Relaxed structures from a DFT study of a Ga dangling bond (backed by three N) near the interface of Al2SiO5 on GaN(0001)

They can include metastable forms and reference structures, such as a clean host or a free molecule. Learned potentials proposed many of the starting structures, and made any amorphous part.

A reaction's end (Al30Ga75H5N75O76Si15, net moment 1 μB), relaxed in r2SCAN:
276
Lattice="11.4785 0 0 -0.4415 11.47 0 0.5053 -0.5656 23.5528" pbc="T T T"
N 3.584 0.921 0.029
N 7.234 8.604 0.042
N 0.992 10.133 0.038
N 0.466 1.661 0.061
N 2.693 3.961 0.085
N 8.072 5.551 0.076
N 10.279 7.844 0.062
N 9.378 10.869 0.076
Ga 8.455 0.722 0.498
Ga 5.381 1.492 0.496
Ga 7.568 3.731 0.549
Ga 3.635 7.531 0.538
Ga 10.684 3.001 0.648
Ga 4.505 4.514 0.581
Ga 1.414 5.293 0.63
Ga 9.873 6.002 0.61
Ga 6.693 6.824 0.623
Ga 5.844 9.83 0.562
Ga 2.815 10.551 0.59
Ga 2.241 2.19 0.689
Ga 0.583 8.328 0.655
Ga 8.933 9.078 0.721
Ga -0.334 11.376 0.717
N 8.468 0.685 2.48
N 5.393 1.443 2.477
N 7.595 3.738 2.515
N 3.614 7.558 2.533
N 5.844 9.877 2.528
N 2.29 2.189 2.613
N 10.687 2.976 2.593
N 4.507 4.495 2.552
N 1.425 5.291 2.581
N 9.823 6.035 2.568
N 6.72 6.807 2.58
N 0.56 8.329 2.588
N 8.945 9.096 2.638
N 2.755 10.614 2.553
N -0.348 11.374 2.634
Ga 6.711 0.184 3.167
Ga 3.641 0.921 3.196
Ga 0.526 1.697 3.25
Ga 8.907 2.465 3.173
Ga 5.83 3.225 3.162
Ga 2.748 3.993 3.196
Ga 11.14 4.763 3.215
Ga 8.043 5.523 3.181
Ga 4.943 6.285 3.172
Ga 1.882 7.058 3.233
Ga 10.272 7.812 3.23
Ga 7.153 8.59 3.204
Ga 4.077 9.336 3.177
Ga 1.002 10.111 3.236
Ga 9.348 10.894 3.224
N 6.716 0.179 5.13
N 8.921 2.462 5.129
N 5.83 3.227 5.122
N 8.045 5.522 5.14
N 4.945 6.287 5.132
N 4.07 9.347 5.142
N 3.627 0.927 5.155
N 0.536 1.691 5.195
N 2.74 3.985 5.155
N 11.142 4.755 5.161
N 1.867 7.058 5.179
N 10.267 7.825 5.177
N 7.155 8.591 5.157
N 0.987 10.117 5.183
N 9.362 10.888 5.17
Ga 11.572 -0.094 5.829
Ga 8.478 0.688 5.789
Ga 5.388 1.452 5.777
Ga 2.308 2.205 5.813
Ga 10.685 2.973 5.788
Ga 7.594 3.734 5.765
Ga 4.508 4.507 5.771
Ga 1.43 5.268 5.797
Ga 9.815 6.032 5.776
Ga 6.706 6.798 5.768
Ga 3.641 7.564 5.797
Ga 0.555 8.337 5.827
Ga 8.923 9.095 5.793
Ga 5.827 9.863 5.788
Ga 2.754 10.615 5.82
N 8.489 0.688 7.737
N 5.375 1.459 7.726
N 10.693 2.971 7.739
N 7.595 3.731 7.719
N 4.499 4.509 7.725
N 1.432 5.272 7.745
N 9.828 6.031 7.718
N 6.702 6.797 7.721
N 3.641 7.559 7.744
N 8.93 9.09 7.747
N 5.824 9.865 7.744
N 11.564 -0.101 7.793
N 2.299 2.199 7.784
N 0.566 8.352 7.78
N 2.745 10.61 7.786
Ga 6.71 0.194 8.342
Ga 8.047 5.531 8.308
Ga 3.635 0.917 8.412
Ga 0.517 1.689 8.402
Ga 8.931 2.472 8.373
Ga 5.816 3.245 8.361
Ga 2.749 4.001 8.394
Ga 11.15 4.753 8.36
Ga 4.941 6.278 8.402
Ga 1.886 7.055 8.397
Ga 10.273 7.816 8.359
Ga 7.155 8.579 8.364
Ga 4.068 9.323 8.428
Ga 9.342 10.869 8.412
Ga 0.986 10.132 8.475
N 8.067 5.545 10.235
N 6.701 0.226 10.266
N 8.941 2.492 10.335
N 5.806 3.262 10.309
N 11.165 4.746 10.312
N 1.892 7.052 10.332
N 10.307 7.795 10.295
N 7.153 8.573 10.31
N 3.63 0.909 10.384
N 0.493 1.676 10.367
N 2.737 4 10.364
N 4.938 6.257 10.36
N 4.072 9.293 10.381
N 9.29 10.87 10.384
N 0.978 10.162 10.489
Ga 5.394 1.464 10.936
Ga 2.276 2.198 10.887
Ga 7.589 3.792 10.851
Ga 9.824 6.027 10.852
Ga 6.717 6.78 10.894
Ga 5.844 9.883 10.9
Ga 8.426 0.719 10.958
Ga 10.695 2.996 10.981
Ga 4.495 4.506 11.048
Ga 1.429 5.296 10.964
Ga 0.573 8.321 10.965
Ga 8.944 9.025 10.995
Ga 11.471 -0.091 11.072
Ga 3.639 7.519 11.117
Ga 2.812 10.583 11.114
H 10.184 9.439 12.311
H 8.843 8.455 12.478
O 6.005 10.35 12.611
O 7.565 3.827 12.7
O 9.785 5.682 12.704
O 6.828 6.397 12.679
O 8.333 1.08 12.832
O 5.445 1.81 12.798
O 2.224 2.099 12.751
O 0.985 8.148 12.775
O 11.074 0.404 12.914
O 11.091 3.168 12.889
O 4.158 4.156 12.919
O 1.188 5.446 12.869
O 3.586 7.064 12.897
O 3.291 10.407 12.883
Al 7.1 2.259 13.408
Al 0.608 1.795 13.522
Al 11.134 4.842 13.492
Al 8.183 5.423 13.507
Al 3.856 2.234 13.603
Al 2.16 6.656 13.79
Al 9.496 0.19 13.885
O 8.157 10.071 13.986
Si 6.46 10.074 14.093
Si 0.557 8.798 14.198
Al 6.336 7.035 14.281
O 1.308 10.203 14.438
Si 2.856 10.783 14.373
Si 4.274 4.755 14.452
O 10.497 8.789 14.515
O 3.446 0.881 14.633
O 8.111 7.023 14.628
O 5.946 8.648 14.625
O 8.758 4.471 14.874
O 5.558 5.587 14.855
Al 8.824 8.615 14.871
O 7.102 2.405 15.079
O 4.081 3.24 15.138
O 2.949 5.506 15.105
O 1.19 7.541 15.104
O 6.496 -0.287 15.165
O 0.777 1.737 15.197
O 11.19 5.257 15.27
O 9.714 0.748 15.47
O 3.545 10.271 15.835
Si 9.759 4.76 16.033
Al 0.099 6.761 16.434
O 8.617 9.26 16.421
Al 5.612 -0.374 16.645
Al 1.059 0.827 16.575
Si 6.668 2.441 16.574
O 5.301 1.521 16.836
Al 3.622 2.406 16.757
O 10.104 3.371 16.857
O 0.754 10.579 16.875
Al 9.488 1.375 17.013
O 1.773 3.514 16.975
Al 2.778 5.052 16.971
O 9.683 6.115 16.96
O 6.606 3.895 17.22
O 2.686 0.979 17.299
O 1.456 6.181 17.428
O 11.152 8.15 17.41
Al 2.652 10.637 17.387
O 7.768 1.607 17.523
Al 11.713 3.247 17.706
O 3.885 6.617 17.694
O 6.704 6.788 17.734
O 4.009 3.892 17.751
Si 8.139 9.71 17.841
O 6.525 10.133 17.763
O 11.305 1.393 17.884
Si 0.385 9.427 17.976
O 9.358 -0.272 18.244
Al 8.425 6.735 18.232
O 2.02 9.06 18.196
O 4.205 10.808 18.208
Si 5.314 6.904 18.525
Al 2.405 7.329 18.452
Al 5.563 4.086 18.596
O 8.439 8.447 18.823
O 11.312 4.104 19.165
Al 5.433 10.068 19.218
O 11.237 10.2 19.213
Al 10.745 0.156 19.257
O 8.816 5.307 19.275
O 4.958 8.308 19.281
Al 7.536 1.724 19.382
O 9.161 2.539 19.437
O 6.197 2.816 19.636
O 5.378 5.588 19.551
Si 9.753 4.085 19.661
O 7.082 0.078 19.963
O 2.062 6.96 20.055
O 10.678 0.9 20.909
O 5.344 10.023 21.084
O 1.741 -0.375 21.3
O 7.663 1.97 21.341
O 1.413 2.562 21.304
O 10.113 3.807 21.29
O 2.325 4.721 21.306
O 9.384 7.3 21.296
O 6.352 7.493 21.343
O 8.036 9.854 21.339
O 4.607 2.606 21.413
O 0.229 8.643 21.45
O 2.925 9.041 21.359
Al 9.432 2.136 21.544
Si 6.238 2.929 21.512
O 6.696 4.473 21.498
Al 5.668 5.87 21.505
O 0.272 6.016 21.467
Si 2.42 6.349 21.496
O 4.051 6.676 21.502
Al 4.605 8.433 21.525
Si 6.75 10.801 21.478
Al 0.456 4.227 21.566
Al 7.927 8.137 21.693
Al 0.828 0.987 21.759
Al 3.047 3.2 21.791
Si 1.516 9.588 21.814
Si 10.869 7.311 21.856
H 4.039 0.356 22.561
H 8.539 4.997 22.608
H 9.889 10.226 22.61
N 7.175 -0.344 23.253
N 9.463 1.93 23.436
N 6.312 2.688 23.417
N 2.312 6.519 23.369
N 11.69 4.165 23.511
N 5.472 5.713 23.528
N 4.627 8.734 23.492

A reaction's end (Al30Ga75H5N75O76Si15, net moment 1 μB), relaxed in r2SCAN:
276
Lattice="11.4785 0 0 -0.4415 11.47 0 0.5053 -0.5656 23.5528" pbc="T T T"
N 3.589 0.926 0.02
N 7.239 8.609 0.042
N 0.996 10.138 0.032
N 0.472 1.665 0.058
N 2.698 3.967 0.08
N 8.077 5.556 0.072
N 10.282 7.849 0.056
N 9.383 10.873 0.072
Ga 8.46 0.725 0.498
Ga 5.386 1.496 0.49
Ga 7.573 3.736 0.548
Ga 3.639 7.535 0.539
Ga 10.689 3.006 0.647
Ga 4.51 4.518 0.577
Ga 1.419 5.298 0.628
Ga 9.878 6.007 0.609
Ga 6.698 6.828 0.625
Ga 5.849 9.836 0.563
Ga 2.819 10.557 0.587
Ga 2.248 2.195 0.685
Ga 0.586 8.333 0.651
Ga 8.939 9.083 0.723
Ga -0.33 11.381 0.716
N 8.472 0.689 2.478
N 5.398 1.448 2.47
N 7.598 3.744 2.513
N 4.512 4.501 2.547
N 3.617 7.562 2.53
N 5.848 9.882 2.527
N 2.759 10.619 2.548
N 2.295 2.194 2.608
N 10.691 2.983 2.59
N 1.428 5.297 2.578
N 9.827 6.042 2.567
N 6.724 6.813 2.581
N 0.562 8.333 2.585
N 8.948 9.101 2.639
N -0.345 11.379 2.633
Ga 6.715 0.19 3.163
Ga 3.647 0.927 3.19
Ga 0.53 1.704 3.244
Ga 8.911 2.471 3.169
Ga 5.833 3.23 3.159
Ga 2.752 3.999 3.191
Ga 11.144 4.77 3.213
Ga 8.048 5.528 3.179
Ga 4.947 6.29 3.169
Ga 1.885 7.063 3.23
Ga 10.275 7.818 3.232
Ga 7.157 8.596 3.206
Ga 4.08 9.341 3.173
Ga 1.007 10.116 3.231
Ga 9.351 10.899 3.225
N 6.718 0.186 5.127
N 8.925 2.469 5.128
N 5.834 3.233 5.12
N 8.05 5.528 5.142
N 4.947 6.292 5.13
N 4.072 9.352 5.139
N 3.632 0.933 5.15
N 0.54 1.7 5.19
N 2.744 3.992 5.151
N 11.144 4.763 5.161
N 1.87 7.064 5.178
N 10.268 7.832 5.186
N 7.159 8.596 5.166
N 0.991 10.121 5.181
N 9.365 10.892 5.178
Ga 11.581 -0.084 5.817
Ga 8.478 0.698 5.782
Ga 5.39 1.458 5.773
Ga 2.313 2.212 5.806
Ga 10.688 2.98 5.784
Ga 7.597 3.739 5.762
Ga 4.51 4.511 5.768
Ga 1.434 5.273 5.792
Ga 9.818 6.037 5.777
Ga 6.707 6.799 5.762
Ga 3.645 7.569 5.792
Ga 0.56 8.344 5.824
Ga 8.926 9.101 5.799
Ga 5.826 9.873 5.781
Ga 2.758 10.622 5.813
N 8.487 0.702 7.74
N 5.378 1.465 7.727
N 10.694 2.98 7.74
N 7.597 3.74 7.722
N 4.5 4.514 7.726
N 1.435 5.276 7.744
N 9.83 6.04 7.732
N 6.699 6.797 7.724
N 3.644 7.565 7.743
N 5.818 9.875 7.745
N 11.575 -0.088 7.789
N 2.305 2.207 7.78
N 0.569 8.358 7.79
N 8.928 9.099 7.787
N 2.746 10.618 7.783
Ga 6.71 0.203 8.342
Ga 8.047 5.535 8.308
Ga 7.125 8.579 8.334
Ga 3.637 0.925 8.409
Ga 0.526 1.704 8.393
Ga 8.933 2.485 8.373
Ga 5.817 3.25 8.359
Ga 2.751 4.004 8.39
Ga 11.156 4.757 8.358
Ga 4.936 6.279 8.399
Ga 1.894 7.054 8.39
Ga 10.289 7.814 8.352
Ga 4.06 9.33 8.425
Ga 9.357 10.908 8.383
Ga 0.993 10.143 8.47
N 8.067 5.551 10.244
N 6.706 0.228 10.273
N 8.944 2.499 10.342
N 5.809 3.267 10.312
N 11.167 4.757 10.318
N 1.898 7.05 10.328
N 7.126 8.565 10.322
N 3.634 0.915 10.387
N 0.5 1.695 10.364
N 2.736 4.004 10.364
N 4.932 6.256 10.369
N 10.3 7.819 10.354
N 4.065 9.295 10.383
N 9.315 10.895 10.416
N 0.98 10.172 10.494
Ga 8.905 9.07 10.697
Ga 5.393 1.472 10.938
Ga 2.284 2.206 10.89
Ga 7.587 3.793 10.853
Ga 9.824 6.013 10.863
Ga 6.7 6.755 10.895
Ga 5.819 9.901 10.902
Ga 8.42 0.738 10.972
Ga 10.698 3.004 10.985
Ga 4.489 4.5 11.047
Ga 1.435 5.297 10.968
Ga 0.612 8.331 10.952
Ga 11.509 -0.054 11.071
Ga 3.639 7.524 11.126
Ga 2.815 10.595 11.12
H 8.516 8.059 12.547
H 9.252 8.22 12.582
O 5.982 10.334 12.619
O 7.549 3.845 12.709
O 9.788 5.682 12.724
O 6.895 6.473 12.7
O 8.33 1.086 12.845
O 5.443 1.814 12.804
O 2.221 2.1 12.757
O 1 8.167 12.76
O 11.079 0.379 12.92
O 11.088 3.161 12.899
O 4.154 4.16 12.922
O 1.189 5.452 12.875
O 3.586 7.07 12.907
O 3.292 10.418 12.89
Al 7.093 2.266 13.414
Al 0.607 1.786 13.529
Al 11.145 4.833 13.501
Al 8.186 5.412 13.527
Al 3.853 2.239 13.608
Al 2.16 6.658 13.795
Al 9.495 0.182 13.886
O 8.16 10.042 13.931
Si 6.46 10.073 14.094
Si 0.552 8.809 14.176
Al 6.36 7.045 14.325
O 10.467 8.848 14.357
O 1.317 10.199 14.449
Si 2.861 10.789 14.38
Si 4.277 4.76 14.452
O 3.442 0.889 14.643
O 8.131 7.042 14.685
O 5.955 8.655 14.656
O 5.576 5.582 14.836
O 8.749 4.474 14.898
Al 8.842 8.641 14.903
O 7.102 2.416 15.081
O 4.083 3.249 15.142
O 2.96 5.521 15.111
O 1.141 7.535 15.086
O 6.526 -0.282 15.167
O 0.771 1.734 15.204
O 11.195 5.239 15.278
O 9.702 0.741 15.472
O 3.561 10.279 15.835
Si 9.766 4.749 16.045
Al 0.103 6.743 16.447
O 8.68 9.355 16.417
Al 5.629 -0.368 16.645
Al 1.075 0.837 16.585
Si 6.674 2.448 16.578
O 5.309 1.524 16.833
Al 3.635 2.409 16.761
O 10.109 3.357 16.859
O 0.771 10.59 16.874
Al 9.494 1.378 17.018
O 1.777 3.52 16.976
Al 2.788 5.053 16.979
O 9.706 6.107 16.973
O 6.609 3.902 17.22
O 2.7 0.986 17.308
O 1.469 6.19 17.431
O 11.153 8.169 17.362
Al 2.665 10.642 17.39
O 7.772 1.61 17.521
Al 0.242 3.244 17.712
O 3.897 6.613 17.687
O 6.717 6.79 17.721
O 4.015 3.892 17.757
Si 8.159 9.734 17.845
O 6.542 10.135 17.758
O 11.321 1.394 17.89
Si 0.391 9.43 17.96
Al 8.432 6.729 18.238
O 2.025 9.06 18.187
O 4.22 10.81 18.205
O 9.359 -0.249 18.268
Si 5.327 6.905 18.517
Al 2.425 7.335 18.455
Al 5.57 4.087 18.601
O 8.46 8.449 18.793
O 11.313 4.116 19.157
Al 5.445 10.069 19.217
O 11.233 10.191 19.198
Al 10.76 0.16 19.265
O 8.815 5.304 19.277
O 4.967 8.311 19.259
Al 7.546 1.724 19.384
O 9.171 2.54 19.426
O 5.392 5.594 19.545
O 6.206 2.814 19.632
Si 9.757 4.085 19.662
O 7.081 0.079 19.959
O 2.066 6.963 20.053
O 10.687 0.904 20.912
O 5.349 10.021 21.078
O 1.741 -0.373 21.287
O 7.673 1.974 21.334
O 1.419 2.567 21.299
O 10.119 3.806 21.287
O 2.329 4.727 21.301
O 9.386 7.308 21.287
O 6.358 7.498 21.337
O 8.039 9.853 21.326
O 4.613 2.617 21.404
O 0.233 8.646 21.442
O 2.93 9.046 21.353
Si 6.245 2.934 21.511
O 6.703 4.477 21.49
Al 5.676 5.875 21.507
O 0.269 6.019 21.459
Si 2.428 6.354 21.495
O 4.058 6.68 21.494
Al 4.608 8.438 21.535
Si 6.754 10.802 21.475
Al 9.44 2.137 21.55
Al 0.461 4.233 21.569
Al 7.931 8.14 21.7
Al 0.838 0.992 21.76
Al 3.052 3.206 21.787
Si 1.52 9.591 21.809
Si 10.871 7.315 21.851
H 4.045 0.361 22.552
H 8.543 5.003 22.605
H 9.894 10.229 22.606
N 7.18 -0.341 23.245
N 9.469 1.934 23.436
N 6.317 2.693 23.409
N 2.316 6.525 23.362
N 11.695 4.171 23.508
N 5.478 5.718 23.523
N 4.631 8.738 23.491

A reaction's end (Al30Ga75H5N75O76Si15, net moment 1 μB), relaxed in r2SCAN:
276
Lattice="11.4785 0 0 -0.4415 11.47 0 0.5053 -0.5656 23.5528" pbc="T T T"
N 3.594 0.923 0.033
N 7.245 8.606 0.046
N 1.002 10.134 0.043
N 0.476 1.663 0.065
N 2.704 3.963 0.089
N 8.082 5.553 0.08
N 10.29 7.846 0.066
N 9.389 10.871 0.08
Ga 8.465 0.724 0.503
Ga 5.391 1.495 0.5
Ga 3.646 7.533 0.542
Ga 7.578 3.733 0.553
Ga 4.515 4.516 0.586
Ga 1.425 5.295 0.634
Ga 9.884 6.004 0.614
Ga 6.703 6.826 0.627
Ga 5.855 9.832 0.566
Ga 2.826 10.553 0.594
Ga 2.252 2.192 0.693
Ga 10.694 3.003 0.653
Ga 0.593 8.33 0.66
Ga 8.944 9.08 0.725
Ga -0.323 11.378 0.722
N 8.478 0.687 2.484
N 5.403 1.445 2.482
N 7.605 3.74 2.52
N 3.624 7.56 2.538
N 5.854 9.879 2.532
N 2.3 2.191 2.618
N 10.698 2.978 2.598
N 4.517 4.497 2.557
N 1.435 5.293 2.586
N 9.834 6.037 2.572
N 6.731 6.809 2.584
N 0.57 8.331 2.592
N 8.955 9.098 2.642
N 2.765 10.616 2.557
N -0.337 11.376 2.639
Ga 6.722 0.186 3.172
Ga 3.652 0.923 3.2
Ga 8.918 2.467 3.177
Ga 5.84 3.228 3.166
Ga 2.758 3.996 3.2
Ga 11.151 4.766 3.219
Ga 8.053 5.525 3.185
Ga 4.954 6.287 3.176
Ga 1.893 7.06 3.237
Ga 10.282 7.814 3.235
Ga 7.164 8.592 3.208
Ga 4.087 9.338 3.181
Ga 1.013 10.113 3.24
Ga 9.358 10.896 3.228
Ga 0.536 1.699 3.254
N 6.726 0.181 5.134
N 8.932 2.464 5.133
N 5.841 3.229 5.126
N 8.055 5.524 5.144
N 4.955 6.289 5.136
N 4.08 9.349 5.147
N 3.638 0.929 5.16
N 0.546 1.693 5.199
N 2.751 3.987 5.159
N 11.152 4.757 5.165
N 1.878 7.06 5.183
N 10.277 7.827 5.182
N 7.165 8.593 5.161
N 0.997 10.119 5.188
N 9.373 10.89 5.174
Ga 11.583 -0.092 5.833
Ga 8.489 0.691 5.793
Ga 5.398 1.454 5.782
Ga 2.318 2.207 5.818
Ga 10.695 2.975 5.793
Ga 7.605 3.736 5.769
Ga 4.518 4.509 5.776
Ga 1.44 5.27 5.801
Ga 9.826 6.034 5.78
Ga 6.716 6.8 5.772
Ga 3.651 7.566 5.801
Ga 0.565 8.339 5.831
Ga 8.934 9.097 5.797
Ga 5.838 9.865 5.792
Ga 2.764 10.617 5.824
N 8.499 0.69 7.741
N 5.385 1.461 7.73
N 10.704 2.973 7.744
N 7.606 3.733 7.724
N 4.509 4.511 7.729
N 1.443 5.274 7.75
N 9.838 6.033 7.723
N 6.712 6.799 7.725
N 3.652 7.561 7.748
N 5.835 9.867 7.748
N 11.575 -0.099 7.797
N 2.31 2.201 7.788
N 0.576 8.354 7.785
N 8.94 9.092 7.752
N 2.755 10.612 7.79
Ga 6.721 0.197 8.347
Ga 8.057 5.533 8.312
Ga 3.645 0.919 8.416
Ga 0.527 1.69 8.406
Ga 8.941 2.474 8.377
Ga 5.826 3.247 8.366
Ga 2.759 4.003 8.399
Ga 11.16 4.755 8.364
Ga 4.952 6.28 8.406
Ga 1.897 7.056 8.402
Ga 10.283 7.818 8.363
Ga 7.165 8.581 8.367
Ga 4.078 9.325 8.431
Ga 9.353 10.872 8.416
Ga 0.997 10.134 8.479
N 8.077 5.547 10.239
N 6.711 0.228 10.271
N 8.951 2.494 10.339
N 5.817 3.264 10.314
N 11.175 4.748 10.316
N 1.903 7.054 10.336
N 10.317 7.796 10.299
N 7.162 8.574 10.314
N 3.64 0.911 10.389
N 0.503 1.677 10.372
N 2.747 4.002 10.369
N 4.949 6.259 10.364
N 4.082 9.295 10.385
N 9.3 10.873 10.387
N 0.989 10.164 10.492
Ga 5.404 1.466 10.94
Ga 2.286 2.2 10.892
Ga 7.6 3.794 10.855
Ga 9.834 6.029 10.856
Ga 6.728 6.781 10.898
Ga 5.854 9.885 10.904
Ga 8.437 0.721 10.962
Ga 10.705 2.998 10.986
Ga 1.44 5.298 10.969
Ga 0.584 8.323 10.969
Ga 8.953 9.027 10.995
Ga 11.481 -0.091 11.078
Ga 4.506 4.508 11.053
Ga 3.65 7.521 11.122
Ga 2.823 10.585 11.118
H 10.204 9.45 12.31
H 8.864 8.472 12.483
O 6.017 10.351 12.615
O 7.575 3.828 12.705
O 9.795 5.685 12.708
O 6.839 6.399 12.684
O 8.344 1.081 12.837
O 5.455 1.811 12.802
O 2.234 2.101 12.756
O 0.994 8.15 12.78
O 11.083 0.407 12.919
O 11.101 3.171 12.894
O 4.169 4.158 12.923
O 1.198 5.449 12.873
O 3.596 7.066 12.901
O 3.302 10.409 12.887
Al 7.11 2.26 13.412
Al 0.619 1.798 13.527
Al 11.144 4.844 13.496
Al 8.193 5.424 13.511
Al 3.867 2.236 13.607
Al 2.17 6.659 13.794
Al 9.507 0.192 13.89
O 8.167 10.073 13.992
Si 6.47 10.075 14.098
Si 0.566 8.8 14.202
Al 6.346 7.037 14.285
O 1.318 10.206 14.441
Si 2.866 10.785 14.377
Si 4.285 4.756 14.457
O 10.507 8.791 14.52
O 3.456 0.883 14.637
O 8.121 7.025 14.632
O 5.956 8.649 14.63
O 8.769 4.473 14.879
O 5.569 5.589 14.859
Al 8.834 8.617 14.877
O 7.113 2.406 15.083
O 4.092 3.242 15.142
O 2.96 5.508 15.109
O 1.2 7.543 15.108
O 6.506 -0.285 15.168
O 0.787 1.739 15.202
O 11.201 5.259 15.274
O 9.724 0.749 15.476
O 3.555 10.273 15.839
Si 9.769 4.761 16.037
Al 0.11 6.763 16.439
O 8.628 9.26 16.427
Al 5.622 -0.372 16.649
Al 1.068 0.828 16.579
Si 6.677 2.443 16.578
O 5.311 1.523 16.84
Al 3.631 2.408 16.761
O 10.115 3.373 16.861
O 0.763 10.58 16.879
Al 9.498 1.377 17.018
O 1.785 3.516 16.979
Al 2.789 5.054 16.975
O 9.694 6.117 16.964
O 6.617 3.897 17.224
O 2.696 0.981 17.303
O 1.467 6.182 17.433
O 11.163 8.151 17.417
Al 2.662 10.639 17.39
O 7.778 1.609 17.527
Al 0.246 3.248 17.709
O 3.896 6.618 17.698
O 6.715 6.79 17.738
O 4.019 3.894 17.755
Si 8.149 9.712 17.846
O 6.536 10.135 17.768
O 11.316 1.395 17.889
Si 0.395 9.429 17.981
O 9.368 -0.271 18.249
Al 8.436 6.737 18.237
O 2.03 9.062 18.2
O 4.216 10.809 18.212
Si 5.325 6.905 18.529
Al 2.415 7.33 18.456
Al 5.573 4.088 18.6
O 8.449 8.449 18.829
O 11.323 4.106 19.169
Al 5.443 10.07 19.223
O 11.248 10.203 19.218
Al 10.755 0.158 19.262
O 8.827 5.308 19.279
O 4.969 8.31 19.285
Al 7.547 1.726 19.387
O 9.172 2.54 19.439
O 6.208 2.818 19.64
O 5.389 5.59 19.555
Si 9.764 4.087 19.665
O 7.092 0.081 19.968
O 2.072 6.962 20.06
O 10.688 0.902 20.914
O 5.354 10.025 21.088
O 1.752 -0.373 21.304
O 7.674 1.973 21.345
O 1.424 2.564 21.309
O 10.123 3.808 21.294
O 2.335 4.723 21.311
O 9.394 7.302 21.3
O 6.363 7.495 21.347
O 8.047 9.856 21.344
O 4.617 2.609 21.417
O 2.936 9.042 21.364
Al 9.443 2.138 21.549
Si 6.248 2.932 21.516
O 6.707 4.475 21.503
Al 5.679 5.872 21.509
O 0.281 6.018 21.471
Si 2.431 6.351 21.5
O 4.061 6.677 21.506
Al 4.616 8.435 21.529
O 0.239 8.645 21.454
Si 6.76 10.803 21.482
Al 0.466 4.229 21.57
Al 7.938 8.139 21.697
Al 0.839 0.989 21.764
Al 3.057 3.202 21.795
Si 1.527 9.589 21.819
Si 10.879 7.313 21.86
H 4.05 0.358 22.565
H 8.549 5 22.612
H 9.899 10.229 22.614
N 7.185 -0.342 23.257
N 9.474 1.932 23.44
N 6.322 2.69 23.421
N 2.322 6.52 23.373
N 11.7 4.167 23.515
N 5.483 5.715 23.533
N 4.637 8.736 23.497
